Relaxed structures from a DFT study of the coincidence interface of Al-terminated θ-CuAl2(001) with Ta-terminated WC-type TaN(0001)

They can include metastable forms and reference structures, such as a clean host or a free molecule. Learned potentials proposed many of the starting structures, and made any amorphous part.

A slab (Al48Cu24N45Ta60), relaxed in r2SCAN with the first 30 atoms held:
177
Lattice="6.0007 6.0007 0 -12.0015 6.0007 0 0 0 32.272" pbc="T T F"
N 0 0 24.83
N 2 2 24.83
N -0.8 2.8 24.83
N -3.6 3.6 24.83
N 4 4 24.83
N -6.401 4.401 24.83
N 1.2 4.801 24.83
N -9.201 5.201 24.83
N -1.6 5.601 24.83
N -4.401 6.401 24.83
N 3.2 6.801 24.83
N -7.201 7.201 24.83
N 0.4 7.601 24.83
N -2.4 8.401 24.83
N -5.201 9.201 24.83
Ta -1.2 1.2 26.272
Ta -4 2 26.272
Ta 0.8 3.2 26.272
Ta -2 4 26.272
Ta -4.801 4.801 26.272
Ta 2.8 5.201 26.272
Ta -7.601 5.601 26.272
Ta 0 6.001 26.272
Ta -10.401 6.401 26.272
Ta -2.8 6.801 26.272
Ta -5.601 7.601 26.272
Ta -8.401 8.401 26.272
Ta -0.8 8.801 26.272
Ta -3.6 9.601 26.272
Ta -6.401 10.401 26.272
Cu -1.894 2.103 6.733
Cu -4.955 5.103 6.769
Cu 1.038 5.158 6.758
Cu -7.933 8.123 6.764
Cu -1.901 8.104 6.796
Cu -4.907 11.1 6.763
Al 0.122 1.123 7.87
Al -3.902 3.135 7.851
Al 2.066 3.136 7.865
Al -6.961 4.122 7.919
Al -0.954 4.146 7.87
Al -8.91 6.103 7.887
Al -2.959 6.127 7.889
Al 3.067 6.101 7.857
Al -5.933 7.105 7.875
Al 0.116 7.174 7.95
Al -3.929 9.093 7.89
Al -6.918 10.136 7.872
Cu -1.922 2.106 9.099
Cu -7.908 8.114 9.135
Cu -4.944 5.11 9.165
Cu 1.063 5.107 9.158
Cu -1.948 8.106 9.187
Cu -4.913 11.111 9.159
Al -5.914 3.029 10.314
Al 0.145 3.058 10.282
Al -2.837 4.188 10.276
Al 3.117 4.193 10.285
Al 5.054 6.044 10.302
Al -6.997 6.051 10.329
Al -0.97 6.08 10.329
Al 1.988 7.145 10.286
Al -9.976 7.15 10.302
Al -3.974 7.183 10.337
Al -5.842 9.082 10.308
Al -2.907 10.119 10.36
Cu -1.935 2.102 11.433
Cu -4.893 5.121 11.51
Cu -7.88 8.162 11.487
Cu 1.057 5.093 11.63
Cu -4.874 11.118 11.602
Cu -1.969 8.11 11.659
Al -4.102 2.917 12.611
Al 1.954 3.05 12.6
Al -6.977 4.142 12.63
Al 3.138 5.94 12.645
Al -0.958 4.109 12.727
Al -8.894 6.156 12.686
Al 0.076 1.004 12.806
Al -2.95 6.17 12.82
Al -0.111 6.925 12.814
Al -5.849 7.23 12.796
Al -6.699 10.131 12.84
Al -3.767 9.269 12.986
Cu -2.006 2.004 13.719
Cu -8.055 8.272 13.817
Cu -4.953 4.967 13.857
Al 1.894 1.947 15.204
Cu -0.026 0.045 15.294
Al -0.656 3.022 15.337
Al -3.452 3.502 15.261
Al 3.93 4.203 15.274
Cu 1.222 4.753 15.323
Al -9.283 5.187 15.262
Al -1.549 5.684 15.255
Al -4.231 6.695 15.33
Al -6.967 6.875 15.336
Al 0.324 7.653 15.334
Cu -2.407 8.413 15.314
Al -5.371 9.223 15.262
Al -6.664 4.227 15.359
Al 2.922 6.717 15.362
Ta -4.803 4.807 17.536
Ta -8.378 8.382 17.537
Ta -1.203 1.204 17.559
Ta -4.015 2.009 17.587
Ta 0.831 3.186 17.576
Ta -2 4.018 17.576
Ta 2.807 5.185 17.591
Ta -7.609 5.58 17.587
Ta 0.025 5.977 17.586
Ta -10.398 6.394 17.552
Ta -2.767 6.792 17.6
Ta -5.588 7.606 17.584
Ta -0.798 8.775 17.61
Ta -3.593 9.583 17.577
Ta -6.394 10.406 17.566
N -0.008 0.013 19.028
N -0.798 2.8 19.032
N -3.61 3.615 19.039
N -6.396 4.403 19.042
N -9.213 5.195 19.041
N -4.399 6.395 19.036
N 3.201 6.806 19.04
N -7.202 7.201 19.039
N -9.989 7.997 19.028
N -5.199 9.211 19.043
N -7.998 9.994 19.031
N 1.204 4.796 19.053
N -1.589 5.604 19.055
N 0.397 7.593 19.058
N -2.408 8.405 19.061
Ta -1.196 1.199 20.472
Ta -3.996 1.999 20.482
Ta 0.806 3.194 20.477
Ta -1.996 3.997 20.479
Ta -4.797 4.798 20.475
Ta 2.808 5.197 20.481
Ta -7.598 5.598 20.481
Ta 0.007 5.994 20.487
Ta -10.398 6.398 20.471
Ta -2.797 6.797 20.486
Ta -5.597 7.598 20.48
Ta -8.395 8.396 20.469
Ta -0.796 8.798 20.489
Ta -3.599 9.599 20.482
Ta -6.398 10.4 20.473
N 0.002 0 21.929
N -0.798 2.8 21.932
N -3.599 3.601 21.934
N -6.4 4.401 21.935
N 1.203 4.798 21.936
N -9.201 5.201 21.933
N -1.599 5.599 21.937
N -4.401 6.4 21.935
N 3.202 6.8 21.933
N -7.2 7.201 21.932
N 0.403 7.6 21.938
N -9.999 7.999 21.929
N -2.4 8.401 21.939
N -5.201 9.201 21.933
N -7.999 9.999 21.93
Ta -1.195 1.196 23.387
Ta 0.805 3.195 23.387
Ta -1.995 3.996 23.388
Ta -4.796 4.797 23.388
Ta 2.806 5.196 23.388
Ta -7.597 5.597 23.388
Ta 0.005 5.996 23.391
Ta -10.397 6.397 23.386
Ta -2.796 6.796 23.391
Ta -5.597 7.597 23.388
Ta 2.006 7.997 23.389
Ta -8.396 8.397 23.386
Ta -0.795 8.797 23.391
Ta -3.597 9.597 23.389
Ta -6.396 10.397 23.386

A slab (Al48Cu24N45Ta60), relaxed in r2SCAN with the first 30 atoms held:
177
Lattice="6.0007 6.0007 0 -12.0015 6.0007 0 0 0 32.272" pbc="T T F"
N 0 0 24.83
N 2 2 24.83
N -0.8 2.8 24.83
N -3.6 3.6 24.83
N 4 4 24.83
N -6.401 4.401 24.83
N 1.2 4.801 24.83
N -9.201 5.201 24.83
N -1.6 5.601 24.83
N -4.401 6.401 24.83
N 3.2 6.801 24.83
N -7.201 7.201 24.83
N 0.4 7.601 24.83
N -2.4 8.401 24.83
N -5.201 9.201 24.83
Ta -1.2 1.2 26.272
Ta -4 2 26.272
Ta 0.8 3.2 26.272
Ta -2 4 26.272
Ta -4.801 4.801 26.272
Ta 2.8 5.201 26.272
Ta -7.601 5.601 26.272
Ta 0 6.001 26.272
Ta -10.401 6.401 26.272
Ta -2.8 6.801 26.272
Ta -5.601 7.601 26.272
Ta -8.401 8.401 26.272
Ta -0.8 8.801 26.272
Ta -3.6 9.601 26.272
Ta -6.401 10.401 26.272
Cu -5.434 5.498 6.821
Cu -2.333 2.466 6.915
Cu 0.588 5.518 6.888
Cu -8.393 8.512 6.921
Cu -2.415 8.534 6.856
Cu -5.39 11.533 6.939
Al -4.349 3.518 7.939
Al -3.421 6.521 7.916
Al 1.635 3.53 7.999
Al -7.445 4.538 7.975
Al -1.425 4.51 8.01
Al 2.625 6.477 8.016
Al -6.403 7.507 7.986
Al -0.387 7.551 7.979
Al -4.428 9.502 8.027
Al -7.381 10.507 8.05
Al -0.331 1.545 8.099
Al -9.399 6.532 8.063
Cu -5.41 5.494 9.204
Cu -2.397 2.478 9.31
Cu 0.607 5.5 9.258
Cu -8.389 8.525 9.333
Cu -2.408 8.511 9.257
Cu -5.4 11.52 9.33
Al -6.381 3.443 10.386
Al -0.359 3.429 10.442
Al -3.342 4.537 10.387
Al -7.462 6.445 10.418
Al -1.484 6.452 10.361
Al -4.442 7.561 10.37
Al 1.549 7.552 10.439
Al -6.299 9.464 10.447
Al 2.672 4.596 10.457
Al 4.599 6.497 10.531
Al -10.443 7.545 10.494
Al -3.371 10.542 10.46
Cu -5.394 5.528 11.562
Cu 0.581 5.48 11.632
Cu -8.379 8.519 11.7
Cu -2.423 8.529 11.709
Cu -2.43 2.48 11.762
Cu -5.359 11.526 11.776
Al -4.542 3.358 12.652
Al -0.517 7.466 12.714
Al -7.401 10.564 12.723
Al 1.465 3.415 12.782
Al -1.498 4.497 12.762
Al -7.435 4.56 12.793
Al -3.348 6.527 12.788
Al -6.249 7.614 12.811
Al -9.341 6.525 12.88
Al 2.55 6.508 12.889
Al -4.254 9.55 12.968
Al -0.548 1.458 13.056
Cu -5.255 5.354 13.886
Cu 0.422 5.551 14.043
Cu -8.383 8.674 14.137
Cu -5.398 11.534 14.3
Al -0.629 3.35 15.222
Al -3.546 3.52 15.23
Al -1.766 5.825 15.234
Al 1.553 1.666 15.259
Al 1.938 4.233 15.343
Al -9.191 5.049 15.297
Al 4.393 5.068 15.346
Al -7.081 6.89 15.291
Al 0.313 7.714 15.273
Cu -2.327 8.437 15.287
Al -5.598 9.207 15.314
Al -6.622 4.247 15.403
Cu 2.555 6.712 15.401
Al -4.285 6.869 15.39
Ta -8.403 8.417 17.434
Ta -1.199 1.201 17.511
Ta -2.007 4.013 17.542
Ta -4.815 4.829 17.545
Ta 0.05 5.953 17.513
Ta -4.022 2.025 17.578
Ta 0.808 3.16 17.575
Ta 2.832 5.208 17.635
Ta -7.627 5.59 17.6
Ta -10.402 6.348 17.598
Ta -2.77 6.795 17.605
Ta -5.621 7.616 17.604
Ta -0.791 8.766 17.608
Ta -3.594 9.554 17.589
Ta -6.368 10.409 17.642
N -0.811 2.794 19.021
N -3.612 3.622 19.03
N -6.399 4.402 19.044
N 1.204 4.794 19.041
N -1.58 5.595 19.029
N -4.403 6.401 19.046
N 3.211 6.826 19.035
N -7.223 7.212 19.032
N 0.403 7.581 19.037
N -9.982 7.989 19.009
N -7.997 9.989 19.037
N -0.016 0.023 19.062
N -9.212 5.18 19.06
N -2.401 8.4 19.068
N -5.197 9.199 19.074
Ta -1.197 1.203 20.471
Ta -3.995 2.001 20.475
Ta 0.805 3.195 20.47
Ta -1.996 3.998 20.466
Ta -4.798 4.798 20.475
Ta 2.806 5.198 20.484
Ta -7.6 5.596 20.484
Ta 0.008 5.993 20.469
Ta -10.399 6.398 20.482
Ta -2.795 6.793 20.486
Ta -5.601 7.595 20.487
Ta -8.399 8.395 20.46
Ta -0.793 8.795 20.488
Ta -3.596 9.593 20.494
Ta -6.399 10.398 20.494
N -0.001 0.003 21.936
N 2.002 2.001 21.928
N -0.799 2.801 21.927
N -3.598 3.601 21.929
N -6.399 4.399 21.936
N 1.201 4.798 21.93
N -9.201 5.2 21.939
N -1.596 5.597 21.93
N -4.4 6.398 21.936
N 3.202 6.803 21.931
N -7.204 7.201 21.933
N 0.403 7.597 21.931
N -2.398 8.397 21.941
N -5.201 9.198 21.942
N -8.003 9.998 21.933
Ta -1.196 1.197 23.387
Ta 0.805 3.196 23.385
Ta -1.995 3.996 23.385
Ta -4.795 4.795 23.388
Ta 2.805 5.197 23.388
Ta -7.597 5.596 23.39
Ta 0.005 5.996 23.386
Ta -10.397 6.397 23.389
Ta -2.795 6.795 23.39
Ta -5.597 7.596 23.391
Ta 2.006 7.997 23.387
Ta -8.398 8.397 23.385
Ta -0.794 8.796 23.391
Ta -3.596 9.596 23.393
Ta -6.397 10.397 23.391

A slab (Al50Cu25N45Ta60), relaxed in r2SCAN with the first 30 atoms held:
180
Lattice="6.0007 6.0007 0 -12.0015 6.0007 0 0 0 32.272" pbc="T T F"
N 0 0 24.83
N 2 2 24.83
N -0.8 2.8 24.83
N -3.6 3.6 24.83
N 4 4 24.83
N -6.401 4.401 24.83
N 1.2 4.801 24.83
N -9.201 5.201 24.83
N -1.6 5.601 24.83
N -4.401 6.401 24.83
N 3.2 6.801 24.83
N -7.201 7.201 24.83
N 0.4 7.601 24.83
N -2.4 8.401 24.83
N -5.201 9.201 24.83
Ta -1.2 1.2 26.272
Ta -4 2 26.272
Ta 0.8 3.2 26.272
Ta -2 4 26.272
Ta -4.801 4.801 26.272
Ta 2.8 5.201 26.272
Ta -7.601 5.601 26.272
Ta 0 6.001 26.272
Ta -10.401 6.401 26.272
Ta -2.8 6.801 26.272
Ta -5.601 7.601 26.272
Ta -8.401 8.401 26.272
Ta -0.8 8.801 26.272
Ta -3.6 9.601 26.272
Ta -6.401 10.401 26.272
Cu -2.946 1.944 6.441
Cu -8.963 8.056 6.446
Cu -5.955 11.051 6.432
Cu -5.916 5.072 6.461
Cu 0.008 5.063 6.484
Cu -2.929 8.072 6.517
Al -4.908 3.039 7.512
Al -1.977 3.969 7.542
Al -9.979 6.069 7.549
Al -7.942 10.045 7.547
Al -0.919 1.056 7.577
Al 1.021 3.041 7.561
Al -7.992 4.122 7.589
Al 2.072 5.935 7.58
Al -3.86 6.024 7.605
Al -6.943 7.076 7.558
Al -0.94 7.074 7.642
Al -4.952 9.058 7.564
Cu -2.969 1.988 8.839
Cu -5.939 5.035 8.823
Cu -8.984 8.037 8.829
Cu -5.96 11.066 8.837
Cu -0.028 5.001 8.853
Cu -2.96 8.071 8.924
Al -3.852 4.086 9.913
Al -7.997 5.98 9.936
Al 0.985 6.989 9.907
Al -5.031 7.101 9.924
Al -6.959 8.999 9.889
Al 0.988 1.082 10.009
Al -0.928 2.942 9.996
Al 2.016 4.043 10.004
Al 3.987 5.966 9.962
Al -0.913 8.999 9.954
Al -3.92 10.146 9.959
Al -2.06 6.069 10.076
Cu -2.901 1.944 11.246
Cu -5.87 4.984 11.241
Cu -0.07 5.018 11.229
Cu -9.005 7.968 11.242
Cu -5.976 11.089 11.248
Cu -2.954 8.294 11.417
Al -5.181 2.607 11.991
Al -5.412 8.781 12.089
Al 3.841 4.198 12.203
Al -2.333 4.121 12.403
Al -4.044 6.405 12.41
Al 0.975 2.962 12.493
Al -7.08 6.729 12.454
Al 1.832 5.989 12.573
Al -1.242 6.9 12.663
Al -1.11 0.942 12.824
Al -7.403 3.848 12.769
Al -10.242 6.291 12.806
Cu -3.689 9.838 13.388
Cu -4.874 4.501 13.52
Cu -3.42 2.139 13.58
Cu -0.231 4.827 13.551
Cu -8.658 8.219 13.591
Cu -6.117 10.643 13.588
Al 0.48 7.553 15.117
Al -0.847 2.896 15.196
Al -4.442 6.389 15.229
Al -2.388 8.397 15.206
Al -7.935 10.013 15.212
Al -6.498 4.405 15.335
Al 1.316 4.72 15.329
Al -9.353 5.275 15.31
Al -1.609 5.673 15.317
Al 3.36 6.703 15.314
Al -7.227 7.145 15.276
Al -5.174 9.136 15.28
Cu -0.097 0.237 15.387
Al 1.794 1.933 15.357
Al -3.559 3.662 15.394
Ta -5.602 7.581 17.543
Ta -0.789 8.777 17.542
Ta -1.18 1.215 17.602
Ta 0.81 3.2 17.594
Ta -1.976 3.996 17.578
Ta -4.805 4.789 17.598
Ta 2.827 5.194 17.564
Ta -7.612 5.586 17.561
Ta 0.025 5.999 17.573
Ta -10.395 6.389 17.606
Ta -2.803 6.788 17.556
Ta 2.009 7.982 17.581
Ta -8.394 8.398 17.584
Ta -3.588 9.584 17.582
Ta -6.383 10.4 17.563
N -0.005 0.002 19.042
N -3.602 3.599 19.039
N -6.41 4.392 19.032
N 1.21 4.804 19.043
N -9.204 5.196 19.047
N -1.599 5.611 19.033
N -4.406 6.404 19.035
N 3.208 6.801 19.043
N -7.206 7.2 19.03
N 0.403 7.602 19.039
N -2.398 8.391 19.028
N -5.204 9.199 19.025
N -7.993 10.004 19.036
N 2.004 2.005 19.05
N -0.799 2.812 19.059
Ta -1.194 1.199 20.488
Ta -3.995 1.997 20.48
Ta 0.807 3.2 20.488
Ta -1.997 4.001 20.482
Ta -4.799 4.796 20.479
Ta 2.808 5.198 20.482
Ta -7.598 5.594 20.478
Ta 0.006 5.999 20.478
Ta -10.397 6.397 20.486
Ta -2.797 6.796 20.475
Ta -5.599 7.596 20.473
Ta -8.394 8.397 20.48
Ta -0.797 8.795 20.473
Ta -3.597 9.594 20.476
Ta -6.395 10.396 20.476
N -0.798 2.802 21.936
N -3.6 3.601 21.932
N -6.401 4.398 21.929
N 1.203 4.802 21.934
N -9.199 5.197 21.932
N -1.599 5.602 21.931
N -4.4 6.4 21.928
N 3.202 6.801 21.934
N -7.199 7.198 21.929
N 0.401 7.601 21.93
N -9.998 8.001 21.935
N -2.399 8.398 21.928
N -5.2 9.198 21.928
N -7.998 10.001 21.931
N -5.999 12 21.935
Ta -1.195 1.196 23.391
Ta 0.805 3.197 23.391
Ta -1.996 3.997 23.39
Ta -4.797 4.796 23.388
Ta 2.806 5.197 23.39
Ta -7.596 5.596 23.388
Ta 0.005 5.997 23.389
Ta -10.396 6.396 23.391
Ta -2.796 6.797 23.387
Ta -5.596 7.596 23.387
Ta 2.005 7.997 23.389
Ta -8.395 8.396 23.389
Ta -0.796 8.797 23.387
Ta -3.596 9.596 23.388
Ta -6.395 10.396 23.389

A slab (Al50Cu25N45Ta60), relaxed in r2SCAN with the first 30 atoms held:
180
Lattice="6.0007 6.0007 0 -12.0015 6.0007 0 0 0 32.272" pbc="T T F"
N 0 0 24.83
N 2 2 24.83
N -0.8 2.8 24.83
N -3.6 3.6 24.83
N 4 4 24.83
N -6.401 4.401 24.83
N 1.2 4.801 24.83
N -9.201 5.201 24.83
N -1.6 5.601 24.83
N -4.401 6.401 24.83
N 3.2 6.801 24.83
N -7.201 7.201 24.83
N 0.4 7.601 24.83
N -2.4 8.401 24.83
N -5.201 9.201 24.83
Ta -1.2 1.2 26.272
Ta -4 2 26.272
Ta 0.8 3.2 26.272
Ta -2 4 26.272
Ta -4.801 4.801 26.272
Ta 2.8 5.201 26.272
Ta -7.601 5.601 26.272
Ta 0 6.001 26.272
Ta -10.401 6.401 26.272
Ta -2.8 6.801 26.272
Ta -5.601 7.601 26.272
Ta -8.401 8.401 26.272
Ta -0.8 8.801 26.272
Ta -3.6 9.601 26.272
Ta -6.401 10.401 26.272
Cu -2.536 2.214 6.444
Cu -5.592 11.258 6.423
Cu -5.55 5.295 6.467
Cu 0.453 5.27 6.482
Cu -8.572 8.242 6.492
Cu -2.511 8.287 6.485
Al -4.509 3.285 7.521
Al -4.529 9.277 7.543
Al -0.538 1.272 7.576
Al 1.417 3.238 7.606
Al -1.543 4.231 7.552
Al -7.598 4.325 7.604
Al -3.478 6.248 7.56
Al 2.473 6.228 7.599
Al -9.603 6.26 7.577
Al -6.537 7.309 7.595
Al -0.523 7.278 7.611
Al -7.589 10.257 7.56
Cu -2.551 2.251 8.833
Cu -5.549 5.263 8.822
Cu -5.579 11.256 8.817
Cu 0.448 5.256 8.855
Cu -8.596 8.227 8.878
Cu -2.534 8.271 8.891
Al -4.583 7.311 9.922
Al -6.562 9.2 9.89
Al -0.471 3.198 9.986
Al -3.441 4.32 9.951
Al 2.471 4.284 10.046
Al -7.639 6.154 9.99
Al 4.401 6.21 9.986
Al -1.601 6.25 10.023
Al -10.651 7.274 10.021
Al 1.414 7.297 10.012
Al -0.505 9.203 10
Al -3.537 10.299 9.967
Cu -2.49 2.23 11.198
Cu -5.478 5.255 11.178
Cu -5.596 11.258 11.234
Cu 0.454 5.249 11.251
Cu -8.627 8.187 11.257
Cu -2.61 8.355 11.406
Al -5.021 8.923 12.042
Al -4.495 3.208 12.32
Al 4.283 4.297 12.288
Al -0.523 7.391 12.284
Al -1.545 4.26 12.419
Al -3.444 6.282 12.386
Al -7.251 4.176 12.507
Al -9.491 6.102 12.461
Al 2.395 6.258 12.507
Al -6.729 6.988 12.507
Al -0.445 1.19 12.646
Al 1.386 3.324 12.637
Cu -2.535 2.266 13.514
Cu -3.345 9.709 13.52
Cu -5.244 5.167 13.574
Cu 0.185 5.546 13.618
Cu -5.593 10.868 13.576
Cu -8.515 8.298 13.653
Al -0.846 2.825 15.238
Al -3.682 3.612 15.222
Al 0.421 7.512 15.207
Al -7.774 10.126 15.188
Al 1.765 1.88 15.273
Al -6.601 4.355 15.314
Al 1.446 4.6 15.317
Al -9.36 5.311 15.325
Al -1.62 5.57 15.265
Al -4.349 6.477 15.299
Al 3.257 6.75 15.323
Al -7.109 7.089 15.25
Al -2.363 8.35 15.312
Al -5.118 9.171 15.294
Cu -0.119 0.192 15.461
Ta -8.393 8.406 17.548
Ta -1.196 1.203 17.62
Ta 0.801 3.19 17.57
Ta -1.999 3.99 17.552
Ta -4.798 4.788 17.575
Ta 2.828 5.189 17.567
Ta -7.602 5.598 17.558
Ta 0.016 5.977 17.585
Ta -10.392 6.398 17.61
Ta -2.785 6.784 17.577
Ta -5.59 7.597 17.553
Ta 1.997 7.982 17.553
Ta -0.786 8.778 17.562
Ta -3.579 9.593 17.614
Ta -6.372 10.396 17.585
N 2.007 2.01 19.039
N -0.807 2.809 19.048
N -3.609 3.6 19.028
N -6.404 4.398 19.031
N 1.209 4.795 19.039
N -1.597 5.6 19.034
N -4.402 6.402 19.033
N 3.196 6.8 19.044
N -7.203 7.21 19.024
N 0.398 7.59 19.036
N -2.391 8.392 19.041
N -5.194 9.202 19.043
N -7.992 9.998 19.033
N -0.003 0.003 19.05
N -9.199 5.203 19.052
Ta -1.198 1.198 20.488
Ta 0.805 3.198 20.482
Ta -1.999 3.997 20.476
Ta -4.798 4.796 20.474
Ta 2.806 5.196 20.48
Ta -7.595 5.598 20.477
Ta 0.006 5.994 20.478
Ta -10.395 6.4 20.488
Ta -2.795 6.795 20.48
Ta -5.596 7.597 20.476
Ta 2.002 7.996 20.475
Ta -8.393 8.398 20.473
Ta -0.795 8.795 20.478
Ta -3.593 9.596 20.486
Ta -6.394 10.397 20.483
N -0.8 2.802 21.934
N -3.6 3.599 21.928
N -6.399 4.399 21.929
N 1.202 4.799 21.933
N -9.197 5.2 21.934
N -1.599 5.598 21.93
N -11.999 6 21.937
N -4.4 6.399 21.929
N 3.2 6.8 21.933
N -7.198 7.2 21.928
N 0.401 7.599 21.93
N -9.998 8.002 21.933
N -2.397 8.398 21.933
N -5.199 9.199 21.933
N -7.999 10 21.931
Ta -1.196 1.196 23.391
Ta 0.805 3.196 23.389
Ta -1.996 3.996 23.388
Ta -4.796 4.796 23.387
Ta 2.805 5.196 23.389
Ta -7.595 5.596 23.388
Ta 0.005 5.996 23.388
Ta -10.396 6.397 23.391
Ta -2.796 6.796 23.389
Ta -5.596 7.596 23.388
Ta 2.005 7.997 23.388
Ta -8.395 8.397 23.388
Ta -0.795 8.796 23.388
Ta -3.595 9.596 23.39
Ta -6.396 10.397 23.39

A periodic cell (Al62Cu31N45Ta60), relaxed in r2SCAN with the first 48 atoms held:
198
Lattice="6.0007 6.0007 0 -12.0015 6.0007 0 -0.606 -0.1212 23.9864" pbc="T T T"
Cu -5.901 4.81 0.956
Cu -2.119 8.592 0.954
Cu -1.66 2.664 1.134
Cu 0.031 4.351 1.138
Cu -10.863 5.702 1.057
Cu -9.004 7.556 1.052
Al -3.794 3.675 1.347
Al -8.391 5.079 1.316
Al -3.814 6.517 1.303
Al -0.982 6.486 1.328
Al 1.763 6.913 1.313
Al -7.09 9.76 1.275
Al -6.525 7.131 1.413
Al -4.448 9.22 1.415
Al 0.665 2.027 1.519
Al 2.387 4.179 1.514
Al 4.504 6.298 1.509
Al -0.2 8.895 2.434
N -9.244 5.205 21.403
N -12.043 5.995 21.449
N -4.458 6.418 21.439
N -7.236 7.208 21.43
N -10.034 8.004 21.448
N -5.248 9.198 21.431
N -0.849 2.811 21.502
N -3.647 3.6 21.452
N -6.449 4.395 21.472
N 1.171 4.793 21.493
N -1.64 5.608 21.451
N 3.167 6.791 21.494
N 0.359 7.603 21.478
N -2.434 8.411 21.473
N -8.046 10.007 21.459
Ta -4.007 1.992 22.926
Ta -2.058 4.021 22.935
Ta -4.83 4.807 22.889
Ta -7.667 5.622 22.874
Ta -0.032 5.969 22.922
Ta -10.415 6.375 22.857
Ta -2.847 6.792 22.888
Ta -8.406 8.381 22.893
Ta -3.663 9.628 22.876
Ta -6.42 10.367 22.897
Ta -1.217 1.165 22.973
Ta 0.796 3.179 22.971
Ta 2.786 5.175 23.022
Ta -5.641 7.603 22.953
Ta -0.816 8.777 23.012
Cu -5.787 10.896 3.03
Cu -2.833 2.003 3.058
Cu -5.284 5.328 3.14
Cu 0.648 5.529 3.076
Cu -8.244 8.462 3.051
Cu -2.608 8.033 3.158
Al -1.31 3.982 3.551
Al -9.689 6.343 3.64
Al -0.558 1.18 4.101
Al 1.473 3.232 4.123
Al -7.712 4.393 4.316
Al -6.499 7.24 4.349
Al -4.543 9.183 4.339
Al -3.22 5.961 4.429
Al -7.66 10.327 4.438
Al -4.544 3.214 4.454
Al 2.503 6.175 4.491
Al -0.506 7.283 4.489
Cu -2.476 2.284 5.418
Cu 0.411 5.186 5.435
Cu -8.613 8.129 5.403
Cu -5.49 11.26 5.384
Cu -5.546 5.245 5.485
Cu -2.549 8.247 5.543
Al -0.434 3.16 6.621
Al 4.45 6.2 6.638
Al -10.616 7.235 6.626
Al -4.58 7.283 6.611
Al -6.572 9.155 6.574
Al -6.535 3.212 6.674
Al 2.447 4.218 6.682
Al -3.417 4.307 6.721
Al -7.633 6.12 6.699
Al 1.397 7.311 6.735
Al -3.51 10.275 6.704
Al -1.618 6.24 6.792
Cu -2.467 2.215 7.796
Cu -5.474 5.249 7.838
Cu 0.441 5.23 7.847
Cu -8.626 8.166 7.831
Cu -5.584 11.231 7.819
Cu -2.609 8.309 8.066
Al -5.014 8.932 8.722
Al -7.719 10.272 8.904
Al -4.465 3.211 9.009
Al -0.477 7.422 8.961
Al -7.283 4.202 9.127
Al -1.552 4.241 9.064
Al -9.526 6.136 9.12
Al -3.455 6.267 9.117
Al -0.415 1.186 9.222
Al 1.385 3.309 9.246
Al 2.402 6.228 9.154
Al -6.724 7.023 9.154
Cu -2.496 2.224 10.126
Cu -5.291 5.156 10.233
Cu 0.172 5.526 10.229
Cu -3.341 9.725 10.172
Cu -5.61 10.883 10.191
Cu -8.543 8.297 10.262
Al -3.699 3.578 11.846
Al -7.824 10.135 11.81
Al -0.877 2.827 11.881
Al -6.672 4.347 11.944
Al -1.644 5.56 11.898
Al -4.383 6.476 11.938
Al -7.145 7.084 11.878
Al 0.367 7.505 11.858
Al -10.267 7.892 11.896
Al -5.158 9.176 11.919
Al 1.389 4.609 11.962
Al -9.401 5.324 11.963
Al 3.193 6.764 11.96
Al -2.403 8.332 11.958
Cu -0.165 0.205 12.074
Ta -4.048 1.983 14.187
Ta 0.759 3.192 14.204
Ta -2.044 3.991 14.181
Ta -4.839 4.786 14.2
Ta 2.785 5.191 14.201
Ta -7.642 5.601 14.183
Ta -0.027 5.976 14.226
Ta -10.433 6.404 14.234
Ta -2.826 6.781 14.212
Ta -5.631 7.599 14.177
Ta -8.435 8.409 14.172
Ta -0.827 8.779 14.198
Ta -3.619 9.596 14.239
Ta -6.415 10.399 14.205
Ta -1.242 1.206 14.254
N -7.246 7.214 15.649
N -0.85 2.812 15.686
N -3.651 3.6 15.664
N -6.446 4.4 15.661
N 1.167 4.797 15.679
N -9.243 5.207 15.677
N -1.638 5.6 15.674
N -12.049 6.008 15.679
N -4.444 6.402 15.663
N 3.151 6.802 15.684
N 0.355 7.591 15.676
N -10.039 8.017 15.67
N -2.433 8.394 15.673
N -5.237 9.207 15.667
N -8.036 10.003 15.662
Ta -1.242 1.201 17.126
Ta -4.041 1.996 17.115
Ta 0.762 3.202 17.121
Ta -2.041 3.998 17.114
Ta -4.839 4.796 17.104
Ta 2.762 5.199 17.121
Ta -7.636 5.601 17.099
Ta -0.036 5.995 17.119
Ta -10.439 6.404 17.11
Ta -2.837 6.795 17.111
Ta -5.638 7.6 17.098
Ta -8.436 8.403 17.099
Ta -0.836 8.796 17.113
Ta -3.635 9.598 17.107
Ta -6.438 10.402 17.107
N -9.239 5.202 18.549
N -7.239 7.204 18.548
N -0.842 2.803 18.58
N -3.642 3.598 18.567
N -6.44 4.397 18.56
N 1.162 4.801 18.581
N -1.639 5.599 18.57
N -12.046 6.005 18.564
N -4.442 6.401 18.557
N 3.158 6.801 18.582
N 0.36 7.6 18.574
N -10.042 8.009 18.561
N -2.435 8.4 18.564
N -5.241 9.201 18.553
N -8.044 10.006 18.563
Ta -1.24 1.201 20.041
Ta -4.039 1.996 20.031
Ta 0.761 3.2 20.039
Ta -2.038 3.998 20.026
Ta -4.84 4.797 20.012
Ta 2.762 5.2 20.042
Ta -7.636 5.597 19.997
Ta -0.035 5.999 20.031
Ta -10.441 6.403 19.998
Ta -2.837 6.8 20.013
Ta -5.639 7.6 20.005
Ta -8.438 8.402 20.006
Ta -0.836 8.798 20.035
Ta -3.635 9.598 20
Ta -6.44 10.4 20.009
